Relaxed surfaces of Cu3Ni6Li3Si4 (F-43m)

Miller indices refer to the conventional cell with roughly a = 11.1 Å. A slab's termination, or an adsorbate's site, needn't be the most stable one. Unless it was free, the lattice is the bulk crystal's, which may come from another functional.

A (311) slab (24 Cu, 24 Li, 48 Ni and 32 Si atoms), relaxed in r2SCAN with the first 44 atoms held:
128
Lattice="7.8508 0 0 -3.9254 13.0191 0 0 0 27.5455" pbc="T T F"
Cu 0 4.73 11.689
Ni 3.925 4.745 11.707
Ni -1.945 11.249 11.677
Ni 1.945 11.249 11.677
Si 0 2.367 12.106
Si 3.925 2.388 12.061
Si -1.998 8.909 12.122
Si 1.998 8.909 12.122
Ni 1.988 6.502 12.541
Ni 5.863 6.502 12.541
Ni 0 13.004 12.498
Ni 3.925 13.004 12.528
Li 1.958 4.138 12.941
Li 5.893 4.138 12.941
Li 0 10.649 12.949
Cu 3.925 10.652 12.943
Cu 1.959 1.776 13.359
Cu 5.892 1.776 13.359
Cu 0 8.287 13.366
Ni 3.925 8.264 13.366
Si 0 5.896 13.826
Si 3.925 5.918 13.78
Si -1.998 12.395 13.765
Si 1.998 12.395 13.765
Ni 0 3.558 14.212
Ni 3.925 3.582 14.193
Ni -1.975 10.064 14.191
Ni 1.975 10.064 14.191
Li 0 1.186 14.611
Cu 3.925 1.184 14.617
Li -1.958 7.697 14.619
Li 1.958 7.697 14.619
Ni 1.98 5.331 15.024
Ni 5.871 5.331 15.024
Cu 0 11.831 15.036
Ni 3.925 11.846 15.054
Si 3.925 9.49 15.409
Si 1.927 2.991 15.469
Si 5.924 2.991 15.469
Si 0 9.468 15.454
Ni 3.925 7.086 15.845
Ni 1.937 0.584 15.889
Ni 5.914 0.584 15.889
Ni 0 7.086 15.875
Li -0.263 12.882 7.347
Si 3.911 4.556 7.354
Li 1.884 6.444 7.393
Li -1.899 6.517 7.406
Si 1.982 11.256 7.353
Ni 3.893 2.391 7.702
Ni 2.032 9.059 7.706
Cu 7.69 0.013 7.843
Ni -0.024 2.461 7.751
Ni -1.877 9.079 7.764
Cu 4.078 10.666 8.245
Ni 1.953 4.058 8.387
Ni 5.882 4.097 8.37
Ni 0.088 10.615 8.421
Si 0.048 8.29 8.622
Si 1.926 1.709 8.653
Si 5.857 1.785 8.686
Si 3.982 8.314 8.668
Ni 3.937 5.963 9.123
Ni 0.008 5.915 9.211
Ni -2.032 12.426 9.213
Ni 1.843 12.493 9.23
Li -0.01 3.568 9.676
Cu 3.93 3.577 9.709
Li -1.946 10.082 9.702
Li 2.029 10.08 9.69
Cu 1.991 7.604 9.839
Ni 3.881 1.131 9.904
Cu -1.932 7.608 9.881
Cu -0.029 1.144 10.021
Si 2.009 5.25 10.378
Si 5.849 5.254 10.38
Si -0.043 11.817 10.42
Si 3.913 11.773 10.466
Ni 1.96 2.9 10.839
Ni 5.889 2.913 10.855
Ni 3.939 9.441 10.882
Ni 0.017 9.47 10.867
Li 3.932 7.1 11.24
Li 1.961 0.579 11.262
Li 5.861 0.595 11.287
Cu 0.022 7.121 11.268
Cu 0.015 4.727 16.313
Li 3.928 4.759 16.344
Li -1.997 11.233 16.287
Li 1.968 11.267 16.333
Ni 0.012 2.361 16.679
Cu 3.941 2.422 16.707
Cu -1.963 8.919 16.691
Cu 1.956 8.953 16.72
Si -1.933 6.502 17.136
Si 3.92 0.012 17.19
Si 7.818 0.014 17.151
Si 1.948 6.511 17.15
Ni -0.04 10.724 17.596
Ni 1.971 4.223 17.687
Ni 5.917 4.209 17.655
Ni 3.89 10.727 17.75
Li 1.997 1.76 17.844
Li 5.923 1.754 17.837
Cu 3.924 8.212 17.85
Li -0.017 8.299 17.854
Ni -2.035 12.385 18.328
Ni 0.001 5.892 18.415
Ni 1.93 12.466 18.398
Cu 3.956 5.916 18.506
Si 0.011 3.504 18.765
Si 3.984 3.543 18.853
Si -1.967 10.081 18.875
Si 1.881 10.187 18.916
Ni 1.907 7.797 19.136
Ni 0.131 1.191 19.179
Ni 3.948 1.218 19.183
Ni -1.945 7.733 19.154
Cu -0.102 11.888 19.768
Cu 5.962 2.527 19.868
Cu 2 2.79 19.858
Cu 3.876 9.208 19.893
Ni -0.037 9.438 19.851
Li 5.961 5.25 20.11
Li 1.951 5.397 20.114
Si 2.073 0.521 20.24
Si -0.011 7.269 20.196
Li 3.778 11.89 20.177
